Relaxed structures: R-3m Ba3V2O8(0001) on P-3m1 MgCl2(0001)

3 cells of Ba3V2O8(0001) on 7 of MgCl2(0001), with [10-10] along [5-4-10]; the film is strained by −4.0% and −4.0% in the plane and +3.4% along its normal. The learned potential PET-MAD placed the film on the substrate, for up to three pairs of terminations. DFT then relaxed up to 6 Å on each side of the interface, with the rest of the substrate held and the rest of the film rigid, and the same atoms of each slab alone.

The interface (27 Ba, 56 Cl, 28 Mg, 72 O and 18 V atoms), relaxed in r2SCAN+rVV10:
201
Lattice="-1.8074 9.3914 0 -7.2295 -6.261 0 0 0 57.6" pbc="T T F"
Cl -7.233 -2.091 7.109
Cl -3.618 -2.091 7.109
Cl -5.426 1.04 7.109
Cl -1.811 1.04 7.109
Cl -7.233 4.17 7.109
Cl -3.618 4.17 7.109
Cl -1.811 7.301 7.109
Mg -5.429 -3.135 8.487
Mg -7.236 -0.005 8.487
Mg -3.621 -0.005 8.487
Mg -0.006 -0.005 8.487
Mg -5.429 3.126 8.487
Mg -1.814 3.126 8.487
Mg -3.621 6.256 8.487
Cl -7.234 -4.179 9.852
Cl -5.427 -1.048 9.852
Cl -1.812 -1.048 9.852
Cl -7.234 2.082 9.852
Cl -3.62 2.082 9.852
Cl -5.427 5.213 9.852
Cl -1.812 5.213 9.852
Cl -7.229 -2.087 12.945
Cl -3.615 -2.087 12.945
Cl -5.422 1.043 12.945
Cl -1.807 1.044 12.945
Cl -7.229 4.174 12.945
Cl -3.615 4.174 12.945
Cl -1.807 7.304 12.945
Mg -5.422 -3.131 14.311
Mg -7.229 0 14.311
Mg -3.615 0 14.311
Mg 0 0 14.311
Mg -5.422 3.13 14.311
Mg -1.807 3.131 14.311
Mg -3.615 6.261 14.311
Cl -7.229 -4.174 15.677
Cl -5.422 -1.043 15.677
Cl -1.807 -1.044 15.677
Cl -7.229 2.087 15.677
Cl -3.615 2.087 15.677
Cl -5.422 5.217 15.677
Cl -1.807 5.217 15.677
Cl -7.229 -2.087 18.79
Cl -3.615 -2.087 18.79
Cl -5.422 1.043 18.79
Cl -1.807 1.044 18.79
Cl -7.229 4.174 18.79
Cl -3.615 4.174 18.79
Cl -1.807 7.304 18.79
Mg -5.422 -3.131 20.155
Mg -7.229 0 20.155
Mg -3.615 0 20.155
Mg 0 0 20.155
Mg -5.422 3.13 20.155
Mg -1.807 3.131 20.155
Mg -3.615 6.261 20.155
Cl -7.229 -4.174 21.522
Cl -5.422 -1.043 21.522
Cl -1.807 -1.044 21.522
Cl -7.229 2.087 21.522
Cl -3.615 2.087 21.522
Cl -5.422 5.217 21.522
Cl -1.807 5.217 21.522
Cl -7.235 -2.091 24.599
Cl -3.616 -2.107 24.621
Cl -5.434 1.029 24.61
Cl -1.822 1.036 24.604
Cl -7.25 4.169 24.601
Cl -3.619 4.186 24.617
Cl -1.828 7.298 24.626
Mg -5.434 3.14 25.95
Mg -5.441 -3.146 25.979
Mg -7.249 -0.017 25.977
Mg -3.619 -0.028 25.974
Mg -0.029 0.006 25.987
Mg -1.8 3.131 25.969
Mg -3.62 6.259 26.031
Cl -7.228 2.087 27.325
Cl -3.636 2.076 27.311
Cl -7.246 -4.176 27.365
Cl -5.434 -1.053 27.351
Cl -1.816 -1.041 27.384
Cl -5.445 5.206 27.369
Cl -1.809 5.203 27.38
Ba -4.673 -2.504 30.472
Ba -8.311 1.668 30.49
Ba -2.854 2.738 30.495
O -3.754 0.112 30.946
O -5.588 2.217 30.949
O -7.367 4.283 30.942
O -7.392 -2.995 30.957
O -6.497 -0.422 30.951
O -1.076 0.615 30.953
O -4.688 4.788 30.954
O -1.942 5.329 30.984
O -3.79 7.435 30.958
V -7.678 -1.45 31.601
V -2.274 -0.407 31.588
V -5.884 3.761 31.583
O -4.67 -2.5 33.019
O -8.294 1.679 33.022
O -2.868 2.725 33.023
Ba -7.081 -4.587 33.133
Ba -5.278 0.636 33.133
Ba -3.485 5.853 33.139
O -7.658 -1.453 33.319
O -2.278 -0.402 33.307
O -5.89 3.76 33.303
V -4.677 -2.496 34.736
V -8.291 1.678 34.739
V -2.869 2.721 34.739
O -5.934 -3.444 35.367
O -4.87 -0.934 35.366
O -6.841 1.064 35.366
O -4.127 1.773 35.367
O -1.419 2.108 35.366
O -8.484 3.24 35.366
O -3.062 4.284 35.366
O -5.034 6.282 35.366
O -2.319 6.991 35.367
Ba -7.69 -1.453 35.964
Ba -2.267 -0.409 35.964
Ba -5.882 3.765 35.964
Ba -7.088 -4.583 37.667
Ba -5.28 0.635 37.667
Ba -3.473 5.852 37.667
O -6.128 -1.886 38.263
O -3.422 -1.544 38.267
O -8.092 0.114 38.265
O -2.67 1.158 38.265
O -7.036 2.63 38.267
O -4.321 3.331 38.263
O -1.614 3.673 38.267
O -6.285 5.332 38.265
O -2.514 8.549 38.263
V -4.677 -2.496 38.904
V -8.292 1.678 38.904
V -2.869 2.721 38.904
O -7.088 -4.583 40.346
O -5.281 0.635 40.346
O -3.473 5.852 40.346
Ba -7.688 -1.452 40.483
Ba -2.266 -0.409 40.483
Ba -5.88 3.765 40.483
O -4.679 -2.496 40.619
O -8.294 1.678 40.619
O -2.872 2.722 40.619
V -7.087 -4.583 42.061
V -5.279 0.634 42.061
V -3.472 5.852 42.061
O -7.279 -3.021 42.7
O -6.537 -0.314 42.7
O -3.829 0.021 42.7
O -1.115 0.73 42.7
O -5.472 2.197 42.7
O -7.444 4.195 42.7
O -4.729 4.904 42.7
O -2.022 5.238 42.7
O -3.665 7.414 42.7
Ba -4.677 -2.496 43.298
Ba -8.292 1.678 43.298
Ba -2.87 2.721 43.298
Ba -7.69 -1.452 45.001
Ba -2.268 -0.409 45.001
Ba -5.883 3.765 45.001
O -5.831 -3.631 45.601
O -5.08 -0.929 45.599
O -6.731 1.245 45.597
O -4.024 1.586 45.601
O -1.309 2.288 45.597
O -8.694 3.245 45.599
O -3.272 4.288 45.599
O -4.923 6.462 45.597
O -2.217 6.804 45.601
V -7.087 -4.584 46.227
V -5.28 0.634 46.227
V -3.472 5.851 46.227
O -7.683 -1.46 47.633
O -2.261 -0.416 47.633
O -5.876 3.758 47.633
Ba -4.675 -2.493 47.832
Ba -8.29 1.681 47.832
Ba -2.868 2.725 47.832
O -7.087 -4.585 47.945
O -5.279 0.633 47.945
O -3.472 5.85 47.945
V -7.687 -1.454 49.352
V -2.265 -0.41 49.352
V -5.88 3.764 49.352
O -6.202 -1.965 49.987
O -3.454 -1.437 49.986
O -7.986 0.09 49.979
O -2.564 1.134 49.979
O -7.069 2.737 49.986
O -4.395 3.252 49.987
O -1.646 3.78 49.986
O -6.179 5.308 49.979
O -2.588 8.47 49.987
Ba -7.084 -4.585 50.491
Ba -5.277 0.632 50.491
Ba -3.469 5.85 50.491

The strained slab of R-3m Ba3V2O8(0001) alone (27 Ba, 72 O and 18 V atoms), relaxed in r2SCAN+rVV10:
117
Lattice="-1.8074 9.3914 0 -7.2295 -6.261 0 0 0 33.6" pbc="T T F"
Ba -4.677 -2.497 6.801
Ba -8.291 1.678 6.801
Ba -2.869 2.721 6.801
O -7.395 -2.996 7.279
O -6.502 -0.423 7.28
O -3.755 0.106 7.285
O -1.08 0.62 7.28
O -5.588 2.221 7.279
O -7.369 4.28 7.285
O -4.695 4.794 7.28
O -1.947 5.324 7.285
O -3.78 7.438 7.279
V -7.69 -1.453 7.919
V -2.268 -0.409 7.919
V -5.883 3.765 7.919
O -4.676 -2.497 9.335
O -8.29 1.677 9.335
O -2.868 2.72 9.335
Ba -7.091 -4.582 9.457
Ba -5.283 0.636 9.457
Ba -3.476 5.853 9.457
O -7.685 -1.455 9.636
O -2.263 -0.412 9.636
O -5.878 3.762 9.636
V -4.678 -2.496 11.055
V -8.293 1.678 11.055
V -2.871 2.722 11.055
O -5.935 -3.443 11.684
O -4.871 -0.933 11.684
O -6.843 1.065 11.684
O -4.128 1.774 11.684
O -1.421 2.108 11.684
O -8.486 3.241 11.684
O -3.064 4.285 11.684
O -5.035 6.282 11.684
O -2.321 6.992 11.684
Ba -7.691 -1.452 12.282
Ba -2.269 -0.409 12.282
Ba -5.884 3.765 12.282
Ba -7.089 -4.582 13.984
Ba -5.282 0.636 13.984
Ba -3.474 5.853 13.984
O -6.13 -1.885 14.58
O -3.423 -1.543 14.584
O -8.093 0.115 14.582
O -2.671 1.159 14.582
O -7.038 2.631 14.584
O -4.322 3.332 14.58
O -1.616 3.674 14.584
O -6.286 5.333 14.582
O -2.515 8.55 14.58
V -4.678 -2.496 15.221
V -8.293 1.678 15.221
V -2.871 2.722 15.221
O -7.09 -4.582 16.664
O -5.282 0.636 16.664
O -3.475 5.853 16.664
Ba -7.689 -1.452 16.801
Ba -2.267 -0.408 16.801
Ba -5.882 3.766 16.801
O -4.681 -2.495 16.936
O -8.295 1.679 16.936
O -2.873 2.722 16.936
V -7.088 -4.582 18.378
V -5.281 0.635 18.378
V -3.473 5.853 18.378
O -7.281 -3.02 19.017
O -6.538 -0.313 19.018
O -3.83 0.021 19.017
O -1.116 0.731 19.018
O -5.473 2.197 19.017
O -7.445 4.195 19.017
O -4.731 4.905 19.018
O -2.023 5.239 19.017
O -3.666 7.415 19.017
Ba -4.679 -2.496 19.616
Ba -8.293 1.678 19.616
Ba -2.871 2.722 19.616
Ba -7.691 -1.451 21.318
Ba -2.269 -0.408 21.318
Ba -5.884 3.766 21.318
O -5.833 -3.63 21.918
O -5.081 -0.928 21.916
O -6.732 1.245 21.914
O -4.026 1.587 21.918
O -1.31 2.289 21.914
O -8.696 3.246 21.916
O -3.274 4.289 21.916
O -4.925 6.463 21.914
O -2.218 6.805 21.918
V -7.088 -4.583 22.544
V -5.281 0.634 22.544
V -3.474 5.852 22.544
O -7.684 -1.459 23.95
O -2.262 -0.415 23.95
O -5.877 3.759 23.95
Ba -4.676 -2.492 24.15
Ba -8.291 1.682 24.15
Ba -2.869 2.726 24.15
O -7.088 -4.584 24.263
O -5.281 0.633 24.263
O -3.473 5.851 24.263
V -7.688 -1.453 25.669
V -2.266 -0.41 25.669
V -5.881 3.764 25.669
O -6.204 -1.965 26.305
O -3.455 -1.437 26.303
O -7.988 0.091 26.296
O -2.566 1.135 26.296
O -7.07 2.737 26.303
O -4.396 3.253 26.305
O -1.648 3.781 26.303
O -6.181 5.308 26.296
O -2.589 8.47 26.305
Ba -7.085 -4.585 26.808
Ba -5.278 0.633 26.808
Ba -3.471 5.85 26.808
